Relaxed point defects in ZnSiO3 (Pbca)

Each is one defect in a periodic cell, named by the atoms that it adds and removes. Nearby atoms may have rearranged, and its site needn't be the most stable one. Unless it was free, the lattice is the bulk crystal's, which may come from another functional.

O in place of one Si atom (O97Si31Zn32, charge -3, atomic moments summing to 0.9 μB), loosely relaxed in r2SCAN:
160
Lattice="-10.5894 0 0 -5.2947 0 9.1985 0 18.2027 0" pbc="T T T"
O -10.017 14.783 0.029
O -1.494 17.314 0.012
O -8.508 5.662 0.073
O -3.193 5.698 0.14
Zn -0.482 11.398 0.069
O -6.363 7.844 0.162
O -1.068 7.867 0.169
Zn -5.733 11.39 0.176
O -6.849 16.88 0.203
O -3.764 1.318 0.289
Zn -2.15 2.236 0.259
Zn -10 2.186 1.305
Zn -8.399 11.387 1.336
Zn -3.073 11.422 1.332
O -6.525 1.095 1.512
Zn -4.838 2.378 1.465
O -8.38 3.324 1.511
Si -8.385 4.937 1.519
Si -6.756 8.583 1.541
Si -1.459 8.605 1.548
O -6.764 10.202 1.478
O -1.445 10.233 1.487
O -10.096 12.465 1.498
Si -4.81 13.991 1.497
Si -10.1 14.111 1.491
Si -1.162 17.751 1.485
Si -3.068 5.042 1.619
Si -6.476 17.662 1.569
O -1.108 1.193 1.657
O -3.051 3.441 1.698
O -4.798 12.346 1.704
O -10.234 17.228 1.894
O -8.267 8.118 1.979
O -2.972 8.159 1.992
O -4.955 17.255 1.966
O -9.702 5.517 2.319
O -7.065 5.505 2.291
O -11.427 14.589 2.278
O -8.765 14.578 2.293
O -6.118 14.563 2.281
O -3.501 14.555 2.272
O -4.419 5.583 2.376
O -1.745 5.599 2.39
O -5.626 8.137 2.649
O -10.914 8.153 2.649
O -2.284 17.232 2.582
O -7.591 17.202 2.678
O -9.122 1.082 3.036
Si -9.135 17.639 3.042
Si -3.792 17.668 3.045
O -5.719 3.368 3.071
Si -5.748 4.988 3.11
Si -9.395 8.592 3.076
Si -4.111 8.574 3.105
O -9.381 10.218 3.088
O -7.452 12.442 3.082
O -2.143 12.451 3.065
Si -7.443 14.09 3.098
Si -2.174 14.103 3.069
O -3.758 1.092 3.21
Zn -7.443 2.234 3.216
O -11.014 3.386 3.178
Si -11.002 4.991 3.152
O -4.106 10.186 3.204
Zn -11.043 11.381 3.239
Zn -2.086 2.249 3.32
Zn -5.731 11.401 3.335
O -9.544 16.846 4.371
O -4.23 16.9 4.401
O -3.729 7.81 4.473
O -9.012 7.886 4.475
Zn -8.403 11.336 4.487
Zn -3.098 11.358 4.493
O -12.676 14.739 4.542
Zn -9.973 2.149 4.563
Zn -4.704 2.168 4.58
O -8.507 3.535 4.598
O -11.111 5.711 4.599
O -5.892 5.668 4.573
O -9.994 12.389 4.646
O -7.345 14.733 4.562
O -6.379 1.299 4.715
O -3.268 3.479 4.677
Zn -12.702 6.807 4.734
Zn -7.431 6.824 4.738
O -12.103 10.292 4.748
O -4.659 12.459 4.715
O -6.817 10.294 4.76
Zn -11.148 15.945 4.823
Zn -5.864 15.963 4.804
O -11.692 1.32 4.871
O -8.74 0.817 5.598
Zn -13.785 15.934 5.891
Zn -10.083 6.812 5.975
Zn -4.8 6.776 5.95
O -10.134 14.707 6.025
O -12.213 17.13 5.992
Si -6.923 0.564 6.068
Si -13.692 4.107 6.144
Si -8.383 4.121 6.086
O -6.432 7.944 6.101
O -11.735 7.954 6.107
Si -11.729 9.584 6.145
Si -6.43 9.574 6.148
Si -10.112 13.112 6.09
O -4.807 14.792 6.106
Zn -8.498 15.926 6.06
O -6.876 17.133 6.055
Si -12.245 0.545 6.174
O -13.69 5.747 6.171
O -8.394 5.765 6.179
Si -4.806 13.183 6.157
O -13.839 0.967 6.367
O -10.213 10.011 6.6
O -4.917 10.007 6.586
O -7.014 3.651 6.806
O -12.331 3.622 6.864
O -9.685 3.606 6.935
O -11.453 12.582 6.856
O -8.771 12.592 6.879
O -6.124 12.617 6.929
O -8.204 1.217 6.953
O -4.377 3.611 7.024
O -14.089 12.653 6.987
O -5.731 0.995 7.163
O -12.869 10.025 7.24
O -7.559 10.01 7.256
O -9.632 16.847 7.478
Si -14.85 0.493 7.585
O -11.492 1 7.554
O -7.471 14.811 7.556
O -14.803 17.06 7.645
Si -11.022 4.095 7.715
Si -5.756 4.085 7.728
O -11.019 5.738 7.695
O -5.744 5.729 7.727
Si -14.375 9.58 7.696
Si -9.076 9.586 7.704
Si -12.725 13.168 7.705
Si -7.48 13.22 7.669
O -12.71 14.792 7.686
O -14.37 7.952 7.763
O -9.078 7.955 7.765
Zn -12.73 6.772 7.905
Zn -7.436 6.78 7.921
Zn -9.711 0.386 8.052
Zn -6.022 16.018 8.055
Zn -10.943 15.672 8.162
O -14.346 1.212 8.951
Zn -13.787 15.975 8.964
Zn -12.545 1.973 9.058
Zn -15.349 6.818 9.13
Zn -10.057 6.808 9.127
O -14.78 10.315 9.07
O -9.452 10.323 9.085
O -7.352 12.515 9.134
O -10.132 14.264 9.141
O -5.928 3.409 9.177
O -11.191 3.465 9.181
O -12.611 12.465 9.16

O in place of one Si atom (O97Si31Zn32, charge -5, atomic moments summing to 0.9 μB), loosely relaxed in r2SCAN:
160
Lattice="-10.5894 0 0 -5.2947 0 9.1985 0 18.2027 0" pbc="T T T"
O -5.757 3.431 0.01
Zn -0.457 11.426 0.027
O -8.522 5.688 0.066
O -3.194 5.719 0.075
O -6.369 7.864 0.121
O -1.085 7.883 0.13
Zn -5.741 11.421 0.134
O -1.551 17.186 0.087
Zn -2.171 2.077 0.202
O -6.975 16.877 0.221
O -3.67 0.62 1.111
Zn -9.982 2.2 1.318
Zn -8.395 11.42 1.32
Zn -3.056 11.47 1.286
O -8.361 3.323 1.439
O -3.106 3.355 1.445
Si -4.83 13.994 1.438
Si -8.396 4.921 1.495
Si -3.095 4.957 1.503
Si -6.757 8.598 1.503
Si -1.465 8.622 1.51
O -6.771 10.218 1.451
O -1.449 10.25 1.452
O -10.103 12.47 1.492
Si -10.109 14.126 1.471
Si -1.148 17.732 1.53
O -6.54 1.056 1.59
O -1.052 1.173 1.621
Zn -4.8 2.219 1.567
Si -6.545 17.62 1.578
O -4.797 12.341 1.672
O -8.264 8.126 1.946
O -10.219 17.218 1.91
O -2.97 8.175 1.977
O -5.092 17.085 2.003
O -6.164 14.526 2.189
O -11.453 14.599 2.226
O -3.522 14.558 2.216
O -9.73 5.475 2.293
O -7.08 5.509 2.269
O -4.427 5.505 2.296
O -1.784 5.489 2.319
O -8.806 14.577 2.327
O -5.619 8.145 2.601
O -10.914 8.157 2.598
O -7.628 17.186 2.733
O -2.25 17.253 2.651
Si -3.809 17.867 2.755
O -5.743 3.335 3.045
Si -9.397 8.595 3.037
O -2.152 12.481 3.039
Si -2.195 14.145 3.033
O -9.112 1.103 3.074
Si -11.036 4.934 3.11
Si -5.757 4.931 3.061
Si -4.115 8.587 3.088
O -9.382 10.219 3.053
O -7.457 12.481 3.112
Si -7.445 14.141 3.099
Si -9.155 17.663 3.08
O -11.036 3.337 3.186
O -4.117 10.195 3.214
Zn -11.048 11.408 3.203
Zn -7.374 2.18 3.337
Zn -5.725 11.453 3.314
O -3.76 1.206 3.388
Zn -2.071 2.207 3.429
O -4.276 17.083 4.246
O -3.745 7.797 4.444
O -9.021 7.875 4.431
O -9.586 16.918 4.418
O -8.507 3.593 4.544
O -11.149 5.709 4.536
O -5.886 5.668 4.508
Zn -8.4 11.341 4.469
Zn -3.1 11.409 4.476
O -12.708 14.784 4.5
O -7.291 14.853 4.521
O -10.015 12.339 4.634
Zn -9.915 2.078 4.684
O -3.252 3.481 4.706
Zn -12.729 6.789 4.702
Zn -7.446 6.793 4.668
O -12.124 10.295 4.708
O -6.811 10.293 4.718
O -4.657 12.53 4.66
Zn -5.946 16.271 4.701
O -11.655 1.317 4.948
O -6.434 1.37 4.891
Zn -11.182 16.006 4.909
Zn -4.611 1.922 4.951
Zn -3.293 16.125 5.642
O -8.686 1.001 5.774
Zn -4.833 6.722 5.909
Zn -10.106 6.775 5.937
O -10.116 14.685 5.908
Si -8.388 4.128 6.046
O -6.444 7.936 6.047
O -4.81 14.894 6.039
O -12.277 17.152 6.042
O -8.4 5.78 6.148
O -11.736 7.95 6.057
Si -11.739 9.581 6.1
Si -6.435 9.564 6.104
Si -10.101 13.114 6.055
Si -4.787 13.289 6.092
Zn -8.556 16.031 6.099
Si -13.688 4.115 6.16
O -13.692 5.763 6.174
O -6.905 17.251 6.186
Si -12.196 0.567 6.288
Si -7.093 0.733 6.318
O -13.833 0.999 6.383
O -10.226 10.009 6.561
O -4.927 10.001 6.557
O -7.039 3.662 6.8
O -8.731 12.599 6.81
O -9.707 3.622 6.863
O -12.362 3.651 6.947
O -11.423 12.578 6.856
O -14.06 12.705 6.889
O -6.084 12.672 6.877
O -4.398 3.636 7.011
O -5.641 1.114 7.169
O -12.881 10.018 7.194
O -7.571 10.007 7.203
O -9.676 16.832 7.443
O -7.458 14.826 7.544
Si -14.824 0.531 7.626
Si -7.452 13.247 7.616
O -14.849 17.099 7.634
O -11.545 1.039 7.657
Si -11 4.059 7.741
Si -5.777 4.077 7.736
O -11.018 5.72 7.695
O -5.761 5.736 7.685
O -9.091 7.968 7.741
Si -14.383 9.575 7.666
Si -9.088 9.594 7.666
Si -12.713 13.193 7.668
O -12.685 14.793 7.695
O -7.918 1.165 7.76
O -14.38 7.953 7.753
Zn -12.747 6.744 7.887
Zn -7.453 6.782 7.863
Zn -6.037 16.11 7.875
Zn -10.984 15.765 8.179
Zn -8.834 17.848 8.685
Zn -13.833 15.955 8.87
O -14.321 1.184 9.014
O -14.778 10.326 9.035
O -9.457 10.346 9.041
Zn -12.481 1.924 9.097
Zn -15.381 6.803 9.103
Zn -10.071 6.806 9.101
O -12.648 12.441 9.108
O -7.335 12.504 9.069
O -10.155 14.234 9.083
O -5.925 3.454 9.197
O -15.313 14.749 9.196

O in place of one Si atom (O97Si31Zn32, charge +1, atomic moments summing to 0.9 μB), loosely relaxed in r2SCAN:
160
Lattice="-10.5894 0 0 -5.2947 0 9.1985 0 18.2027 0" pbc="T T T"
O -3.285 5.672 0.041
Zn -0.525 11.396 0.001
O -9.986 14.756 0.008
Zn -2.174 2.231 0.117
Zn -7.467 2.262 0.146
O -8.563 5.662 0.058
Zn -5.845 11.378 0.052
O -4.673 14.806 0.08
O -1.529 16.909 0.114
O -6.426 7.872 0.155
O -1.099 7.858 0.162
O -7.583 12.66 0.151
O -6.863 16.995 0.173
Zn -10.137 2.301 1.314
Zn -4.826 2.292 1.303
Zn -3.192 11.352 1.257
O -1.16 1.096 1.439
O -6.766 10.286 1.442
O -1.484 10.254 1.449
O -6.463 1.143 1.508
O -8.448 3.371 1.549
O -3.149 3.362 1.515
Si -8.437 5.004 1.525
Si -3.143 4.999 1.501
Si -6.773 8.642 1.527
Si -1.471 8.609 1.533
Zn -8.505 11.325 1.45
O -10.18 12.461 1.523
O -4.865 12.459 1.515
Si -10.143 14.097 1.479
Si -4.835 14.091 1.521
Si -1.154 17.674 1.494
Si -6.454 17.719 1.561
O -2.973 8.168 1.998
O -8.29 8.274 2.025
O -10.234 17.225 1.972
O -4.948 17.246 1.99
O -1.801 5.521 2.248
O -11.5 14.633 2.192
O -6.193 14.602 2.249
O -9.747 5.535 2.342
O -7.1 5.533 2.278
O -4.447 5.522 2.333
O -8.835 14.621 2.309
O -3.552 14.594 2.389
O -5.634 8.191 2.615
O -2.279 17.229 2.614
O -10.914 8.259 2.659
O -7.587 17.252 2.653
O -9.121 1.13 3.109
O -3.794 1.126 3.105
O -11.095 3.37 3.059
O -5.793 3.37 3.063
Si -11.089 5.006 3.086
Si -5.784 5.003 3.09
Si -4.124 8.617 3.08
O -4.113 10.254 3.106
Zn -11.203 11.213 3.1
O -2.158 12.469 3.083
Si -7.501 14.109 3.086
Si -2.175 14.098 3.083
Si -9.101 17.709 3.068
Si -3.789 17.7 3.065
Si -9.408 8.675 3.152
O -7.535 12.476 3.171
Zn -7.481 2.306 3.281
Zn -2.188 2.311 3.281
O -9.418 10.335 3.296
Zn -5.796 11.378 3.268
Zn -10.112 2.262 4.463
Zn -4.81 2.251 4.453
O -11.226 5.677 4.548
O -9.036 7.884 4.5
O -3.763 7.885 4.47
Zn -3.165 11.356 4.494
O -10.103 13.127 4.519
O -12.6 14.806 4.53
O -7.34 14.834 4.522
O -9.491 16.967 4.459
O -4.16 16.972 4.459
O -5.91 5.664 4.556
Zn -11.177 16.088 4.565
O -11.699 1.217 4.727
O -6.398 1.211 4.724
O -8.578 3.413 4.652
O -3.283 3.421 4.651
Zn -7.45 6.826 4.745
Zn -12.757 6.852 4.746
O -6.797 10.281 4.741
Zn -8.376 11.432 4.718
O -4.722 12.521 4.666
Zn -5.755 15.941 4.681
O -12.108 10.399 4.772
O -10.156 13.451 5.786
Zn -10.122 6.797 5.918
Zn -4.819 6.784 5.916
Zn -13.701 15.939 5.935
Zn -8.374 15.942 5.88
O -10.134 14.799 6.009
Si -12.07 0.504 6.126
Si -6.757 0.496 6.123
Si -13.715 4.087 6.115
Si -8.421 4.082 6.114
O -13.728 5.721 6.138
O -8.439 5.712 6.127
O -6.444 7.931 6.109
O -11.745 7.986 6.067
Si -11.725 9.616 6.139
Si -6.415 9.559 6.135
Si -4.707 13.201 6.122
O -4.783 14.83 6.13
O -12.055 17.069 6.074
O -6.729 17.057 6.092
O -8.356 12.455 6.393
O -10.191 10.048 6.535
O -13.575 0.947 6.582
O -8.277 0.914 6.565
O -4.909 10.029 6.58
O -12.352 3.564 6.825
O -7.059 3.557 6.824
O -13.887 12.708 6.794
O -9.706 3.561 6.976
O -4.409 3.565 6.977
O -5.88 12.664 7.118
O -10.923 0.922 7.222
O -5.634 0.95 7.226
O -7.553 10.009 7.246
O -12.858 10.036 7.258
Si -7.404 13.112 7.55
O -7.52 14.749 7.531
O -11.336 12.471 7.642
O -9.417 17.003 7.635
Si -14.714 0.503 7.676
Si -9.416 0.456 7.652
Si -11.067 4.088 7.686
Si -5.775 4.08 7.688
O -11.086 5.722 7.667
O -5.79 5.711 7.677
O -9.11 7.949 7.708
O -14.39 7.958 7.748
Si -14.374 9.585 7.699
Si -9.088 9.58 7.664
O -12.708 14.852 7.69
O -14.707 17.068 7.71
Si -12.759 13.236 7.828
Zn -5.775 15.896 7.815
Zn -12.772 6.79 7.896
Zn -7.474 6.79 7.889
Zn -11.09 15.963 8.012
O -7.473 12.484 9.037
Zn -8.399 15.871 9.029
O -14.344 1.216 9.075
O -9.047 1.153 9.06
O -11.224 3.415 9.148
O -5.939 3.408 9.148
Zn -15.4 6.82 9.073
Zn -10.119 6.846 9.073
O -14.786 10.344 9.07
O -9.511 10.282 9.054
Zn -13.769 15.977 9.108

Zn in place of one O atom (O95Si32Zn33, charge +2), loosely relaxed in r2SCAN:
160
Lattice="-10.5894 0 0 -5.2947 0 9.1985 0 18.2027 0" pbc="T T T"
Zn -7.466 2.236 0.049
O -3.316 5.654 0.101
Zn -5.822 11.335 0.133
O -4.647 14.742 0.067
O -9.955 14.787 0.078
O -6.82 16.948 0.127
O -1.54 16.979 0.146
O -6.401 7.83 0.194
O -1.183 7.834 0.169
Zn -0.503 11.349 0.177
Zn -2.175 2.226 0.272
Zn -10.126 2.244 1.274
Zn -4.851 2.263 1.326
Zn -3.141 11.445 1.268
Si -8.477 4.979 1.411
Zn -8.429 11.436 1.356
O -6.503 1.104 1.46
O -1.157 1.115 1.526
O -8.484 3.352 1.462
Si -6.864 8.586 1.537
Si -1.613 8.593 1.536
O -6.797 10.204 1.506
O -1.583 10.215 1.461
Si -10.151 14.121 1.538
Si -4.855 14.092 1.534
Si -6.468 17.665 1.525
O -3.174 3.378 1.589
Si -3.174 5.01 1.575
O -10.139 12.489 1.556
O -4.839 12.455 1.56
Si -1.164 17.675 1.553
O -8.41 8.151 1.896
O -3.138 8.126 1.974
O -10.246 17.238 2.005
O -4.953 17.252 1.982
O -7.088 5.483 2.096
O -11.536 14.634 2.212
O -6.237 14.62 2.198
O -9.76 5.535 2.26
O -1.834 5.549 2.306
O -8.886 14.633 2.435
O -3.589 14.623 2.418
O -4.475 5.502 2.474
O -11.051 8.162 2.641
O -2.308 17.237 2.642
O -7.605 17.251 2.634
O -5.842 8.085 2.793
O -5.812 3.273 2.98
Si -5.873 4.881 2.965
Si -9.533 8.642 3.015
O -9.123 1.122 3.149
O -3.812 1.122 3.123
Zn -7.437 2.118 3.125
O -11.088 3.401 3.055
Si -11.078 5.035 3.073
Si -4.242 8.552 3.126
O -9.476 10.265 3.07
O -7.488 12.475 3.078
O -2.197 12.467 3.065
Si -7.501 14.111 3.099
Si -2.211 14.103 3.102
Si -9.115 17.677 3.104
Si -3.817 17.686 3.085
O -4.238 10.166 3.199
Zn -2.179 2.294 3.349
Zn -11.091 11.446 3.312
Zn -5.786 11.437 3.296
Zn -10.071 2.347 4.396
O -9.067 7.931 4.39
Zn -4.801 2.196 4.48
O -6.32 5.361 4.515
O -11.156 5.703 4.538
Zn -7.242 7.395 4.457
O -3.817 7.764 4.471
Zn -3.167 11.326 4.459
Zn -8.471 11.352 4.478
O -9.48 16.971 4.503
O -4.205 16.993 4.489
O -8.467 3.562 4.592
O -4.674 12.535 4.647
O -12.612 14.761 4.565
O -7.303 14.775 4.56
O -6.458 1.273 4.747
O -3.326 3.422 4.675
Zn -12.718 6.852 4.724
O -9.993 12.531 4.663
Zn -11.076 15.925 4.742
O -11.652 1.29 4.771
O -12.148 10.317 4.751
O -6.86 10.348 4.768
Zn -5.786 15.951 4.759
Si -7.566 4.641 5.388
Zn -10.052 6.83 5.868
Zn -13.7 15.893 5.924
Zn -8.408 15.852 5.923
O -8.287 5.904 6.046
O -6.352 8.034 6.036
Si -12.067 0.502 6.123
Si -6.792 0.515 6.132
Si -13.679 4.1 6.125
O -13.703 5.734 6.135
O -11.747 7.964 6.105
Si -11.725 9.606 6.138
Si -10.12 13.179 6.136
Si -4.812 13.192 6.115
O -12.072 17.083 6.056
O -6.838 17.107 6.081
Zn -4.667 7.003 6.174
Si -6.408 9.68 6.164
O -10.11 14.815 6.167
O -4.81 14.827 6.153
O -10.193 10.043 6.533
O -13.577 0.964 6.571
O -8.31 1.06 6.646
O -6.943 3.722 6.633
O -4.886 10.099 6.588
O -12.293 3.571 6.785
O -6.161 12.655 6.843
Zn -8.959 3.077 6.934
O -11.45 12.65 6.894
O -8.8 12.657 6.943
O -14.106 12.661 6.956
O -4.335 3.596 7.056
O -5.639 0.977 7.196
O -10.932 0.928 7.253
O -7.546 10.041 7.282
O -12.826 10.059 7.28
Si -14.726 0.486 7.648
O -11.004 5.705 7.627
Si -9.453 0.428 7.728
Si -10.995 4.063 7.67
Si -5.706 4.142 7.703
O -5.754 5.773 7.662
O -9.095 7.975 7.708
Si -9.084 9.612 7.67
Si -14.352 9.66 7.709
Si -12.765 13.183 7.704
Si -7.455 13.185 7.679
O -12.745 14.817 7.664
O -7.442 14.821 7.656
O -9.392 17.031 7.742
O -14.727 17.062 7.691
O -14.379 8.012 7.759
Zn -12.714 6.785 7.882
Zn -7.491 6.787 7.896
Zn -11.032 15.83 7.903
Zn -5.748 15.869 7.91
O -14.361 1.204 9.049
Zn -10.091 6.866 9.04
O -9.507 10.335 9.048
O -9.074 1.242 9.077
O -6.015 3.423 9.102
O -14.77 10.347 9.1
Zn -13.72 15.94 9.056
Zn -8.394 15.885 9.11
O -11.237 3.421 9.152
O -13.907 5.673 9.164
Zn -15.394 6.929 9.162
O -12.636 12.528 9.176
O -7.317 12.541 9.151

Zn in place of one O atom (O95Si32Zn33, charge +4), loosely relaxed in r2SCAN:
160
Lattice="-10.5894 0 0 -5.2947 0 9.1985 0 18.2027 0" pbc="T T T"
O -9.977 14.782 0.048
Zn -10.161 6.881 0.101
O -1.263 7.847 0.102
Zn -5.79 11.414 0.147
O -4.631 14.767 0.062
O -3.552 5.43 0.165
O -6.321 7.911 0.198
Zn -0.507 11.385 0.174
O -6.836 16.909 0.156
O -1.537 17.019 0.151
Zn -10.023 2.198 1.339
Zn -8.418 11.481 1.334
Zn -3.129 11.476 1.283
O -6.327 1.035 1.412
Si -8.313 4.804 1.405
O -1.588 10.224 1.442
O -1.126 1.068 1.537
Si -6.832 8.649 1.532
Si -1.632 8.611 1.484
O -6.779 10.256 1.517
Si -10.146 14.139 1.521
Si -4.826 14.129 1.534
Si -6.388 17.59 1.536
O -8.316 3.208 1.555
O -3.212 3.326 1.594
O -10.138 12.505 1.56
O -4.818 12.494 1.57
Si -1.097 17.612 1.586
Zn -4.677 2.024 1.678
Si -3.27 4.946 1.714
O -9.785 5.51 1.769
O -8.385 8.165 1.802
O -3.136 8.106 1.975
O -10.151 17.216 1.965
O -4.854 17.187 1.955
O -1.851 5.53 2.204
O -6.212 14.65 2.201
O -11.511 14.674 2.215
O -7.122 5.441 2.308
O -8.851 14.654 2.376
O -3.569 14.666 2.428
O -10.998 8.14 2.513
O -4.493 5.455 2.694
O -2.205 17.171 2.707
O -7.51 17.27 2.687
O -5.836 8.108 2.799
Si -11.027 5.045 2.864
Si -9.501 8.656 2.94
O -10.958 3.424 2.952
O -7.485 12.475 3.04
O -2.178 12.501 3.039
O -5.782 3.202 3.087
Si -4.222 8.593 3.126
O -9.466 10.267 3.058
Si -7.488 14.11 3.065
Si -2.188 14.135 3.098
Si -3.742 17.569 3.103
Si -9.051 17.652 3.106
O -3.732 1.018 3.151
O -9.097 1.098 3.159
Zn -2.068 2.257 3.197
Si -5.897 4.798 3.191
O -4.217 10.202 3.151
Zn -7.423 2.117 3.266
Zn -11.052 11.51 3.292
Zn -5.779 11.458 3.273
O -11.057 5.79 4.295
Zn -7.146 7.396 4.334
O -8.989 7.893 4.28
Zn -3.157 11.391 4.417
Zn -10.035 2.341 4.459
O -3.8 7.841 4.49
Zn -8.452 11.371 4.459
O -7.298 14.729 4.544
O -9.451 16.933 4.486
O -4.185 16.918 4.496
Zn -4.653 2.03 4.636
O -3.232 3.367 4.559
O -8.513 3.546 4.616
Zn -12.728 6.804 4.603
O -12.587 14.76 4.575
O -6.401 5.253 4.727
O -6.861 10.305 4.739
O -12.142 10.386 4.705
O -4.699 12.523 4.655
O -9.96 12.569 4.658
O -6.364 1.201 4.788
O -11.667 1.362 4.76
Zn -5.771 15.884 4.752
Zn -11.081 15.959 4.763
Si -7.739 4.559 5.58
Zn -10.033 6.872 5.684
O -13.804 5.729 5.943
Zn -8.383 15.781 5.872
Zn -13.684 15.851 5.938
Si -13.865 4.109 5.977
O -11.715 8.001 5.962
O -6.401 7.983 6.047
O -12.102 17.151 6.035
Si -6.87 0.437 6.111
Si -12.153 0.564 6.081
Si -11.722 9.661 6.063
Si -6.438 9.663 6.148
Si -10.126 13.2 6.137
Si -4.831 13.17 6.128
O -6.813 17.031 6.094
O -8.441 5.872 6.178
Zn -4.663 7.015 6.176
O -10.116 14.843 6.202
O -4.813 14.803 6.174
O -8.411 0.929 6.431
O -13.737 0.982 6.433
O -10.207 10.065 6.516
O -4.911 10.018 6.592
O -4.667 3.596 6.681
O -6.185 12.645 6.855
O -11.474 12.651 6.854
O -12.644 3.648 6.964
O -7.249 3.772 6.962
O -14.12 12.632 6.961
O -8.827 12.663 6.967
O -12.854 9.942 7.241
O -5.807 0.924 7.342
O -11.075 1.058 7.274
O -7.563 10.04 7.261
Si -14.778 0.484 7.635
Si -9.526 0.578 7.601
O -11.199 5.853 7.622
O -12.757 14.829 7.634
O -7.472 14.836 7.644
Si -5.804 4.119 7.727
Zn -7.405 6.978 7.672
Zn -12.527 7.366 7.716
O -9.113 8.012 7.71
Si -14.393 9.642 7.731
Si -9.106 9.653 7.668
Si -12.777 13.192 7.681
Si -7.477 13.197 7.691
O -14.747 17.075 7.693
O -5.694 5.75 7.819
O -14.403 7.958 7.88
Zn -11.032 15.846 7.923
Zn -5.756 15.844 7.866
O -9.504 17.207 7.892
Si -12.024 4.576 8.14
Zn -9.173 3.603 8.633
O -8.981 1.596 8.806
O -14.305 1.251 8.975
Zn -7.008 1.688 8.979
O -11.159 3.523 9.029
O -13.306 5.198 9.034
Zn -10.036 6.898 9.001
O -9.514 10.372 9.043
O -5.875 3.305 9.104
O -14.775 10.365 9.1
Zn -13.738 15.928 9.056
Zn -8.419 15.961 9.059
Zn -12.533 2 9.186
O -12.629 12.55 9.157
O -7.322 12.568 9.166

Zn in place of one O atom (O95Si32Zn33, charge -2), loosely relaxed in r2SCAN:
160
Lattice="-10.5894 0 0 -5.2947 0 9.1985 0 18.2027 0" pbc="T T T"
O -9.1 1.13 0.003
O -8.603 5.906 0.03
O -4.563 14.799 0.039
O -3.922 0.086 0.083
Zn -2.244 2.398 0.097
O -7.041 4.072 0.093
O -3.288 5.636 0.123
O -1.167 7.93 0.116
Zn -5.803 11.337 0.107
Zn -0.51 11.346 0.1
O -9.871 14.77 0.056
O -6.697 16.904 0.076
O -1.42 16.958 0.05
O -6.378 7.958 0.152
Zn -7.544 2.229 0.395
Zn -4.498 1.882 0.989
Zn -10.248 2.356 1.339
Si -8.314 4.931 1.312
Zn -8.446 11.379 1.314
Zn -3.136 11.407 1.316
O -6.32 1.094 1.367
O -1.263 1.168 1.372
Si -1.219 17.746 1.443
Si -1.521 8.62 1.523
O -6.785 10.268 1.513
O -1.488 10.256 1.502
O -10.122 12.47 1.507
O -4.819 12.484 1.484
Si -10.141 14.105 1.501
Si -4.838 14.118 1.474
Si -6.439 17.677 1.477
Si -3.149 5.027 1.629
Si -6.793 8.629 1.551
O -8.591 3.332 1.75
O -3.076 3.433 1.831
O -3.04 8.19 1.946
O -8.303 8.185 1.975
O -6.293 14.583 2.029
O -10.358 17.304 2.034
O -9.751 5.506 2.139
O -11.564 14.603 2.105
O -7.162 5.582 2.291
O -1.814 5.648 2.334
O -5.129 17.122 2.276
O -4.507 5.574 2.351
O -7.733 17.292 2.399
O -8.923 14.6 2.473
O -3.639 14.607 2.471
O -2.391 17.229 2.475
O -10.965 8.162 2.606
O -5.666 8.195 2.658
O -3.865 1.119 3.048
Si -11.02 5.058 3.021
Si -7.481 14.113 3.04
Si -9.153 17.749 3.041
O -11.121 3.422 3.095
Si -5.855 5.06 3.109
Si -9.449 8.585 3.072
Si -4.148 8.627 3.077
O -9.444 10.223 3.083
O -4.133 10.264 3.095
O -7.471 12.483 3.067
O -2.181 12.484 3.063
Si -2.205 14.119 3.065
Si -3.826 17.698 3.09
O -9.159 1.155 3.209
O -5.945 3.446 3.17
Zn -11.093 11.367 3.244
Zn -5.786 11.404 3.253
Zn -2.258 2.378 3.352
Zn -7.622 2.44 3.452
Zn -4.939 2.257 4.366
Zn -8.441 11.314 4.436
O -9.407 16.933 4.41
Zn -10.208 2.321 4.525
O -11.118 5.741 4.488
O -5.919 5.803 4.536
O -9.088 7.881 4.472
O -3.726 7.924 4.457
Zn -3.152 11.358 4.468
O -12.56 14.799 4.506
O -7.185 14.817 4.463
O -9.997 12.425 4.625
O -4.698 12.532 4.616
O -4.032 17.04 4.553
O -11.756 1.209 4.732
O -6.482 1.155 4.72
O -3.398 3.342 4.742
Zn -12.724 6.834 4.672
O -12.133 10.343 4.736
O -6.833 10.343 4.722
Zn -11.01 15.944 4.705
Zn -5.653 15.991 4.686
Zn -7.512 6.836 4.768
O -8.682 3.395 4.87
Zn -8.33 15.853 5.826
Zn -4.822 6.823 5.925
Zn -13.632 15.925 5.943
O -13.726 5.734 6.024
Zn -10.143 6.672 5.969
O -10.081 14.724 6.016
Si -13.659 4.103 6.119
O -11.755 7.97 6.054
O -6.464 7.999 6.074
Si -11.737 9.589 6.111
Si -6.453 9.614 6.113
Si -10.078 13.118 6.073
Si -4.782 13.192 6.083
O -4.737 14.818 6.113
O -6.628 17.019 6.086
O -11.983 17.053 6.088
Si -6.66 0.449 6.157
Si -11.958 0.483 6.161
O -8.38 5.702 6.219
Si -8.243 4.021 6.324
O -6.617 3.678 6.463
O -4.939 10.106 6.525
O -12.189 3.67 6.639
O -10.224 10.031 6.565
O -8.085 0.831 6.843
O -13.358 0.968 6.816
O -14.03 12.641 6.843
O -11.379 12.609 6.906
O -8.73 12.645 6.864
O -6.086 12.669 6.891
O -10.683 0.896 7.113
O -5.434 0.952 7.112
O -12.871 10.058 7.215
O -7.583 10.068 7.218
O -14.728 3.658 7.25
O -9.347 16.795 7.297
O -14.453 8.012 7.647
Si -14.402 9.629 7.622
O -12.696 14.777 7.631
O -7.397 14.811 7.647
Si -9.322 0.175 7.686
Si -14.604 0.477 7.746
Si -5.622 4.141 7.673
O -5.74 5.779 7.682
O -11.151 5.85 7.685
Si -9.087 9.59 7.671
Si -12.723 13.15 7.659
Si -7.428 13.195 7.67
O -14.606 17.04 7.712
O -9.085 7.969 7.763
Zn -10.988 15.805 7.805
Zn -5.699 15.902 7.837
Zn -7.49 6.729 7.888
Zn -12.807 6.918 7.877
Si -11.362 4.216 7.966
Zn -9.385 3.224 8.14
O -14.786 10.348 9.02
O -9.476 10.352 9.043
Zn -8.418 16.096 9.018
O -5.921 3.499 9.122
Zn -15.457 6.914 9.145
Zn -10.102 6.854 9.107
O -12.652 12.49 9.126
O -7.338 12.507 9.129
Zn -13.632 15.93 9.069
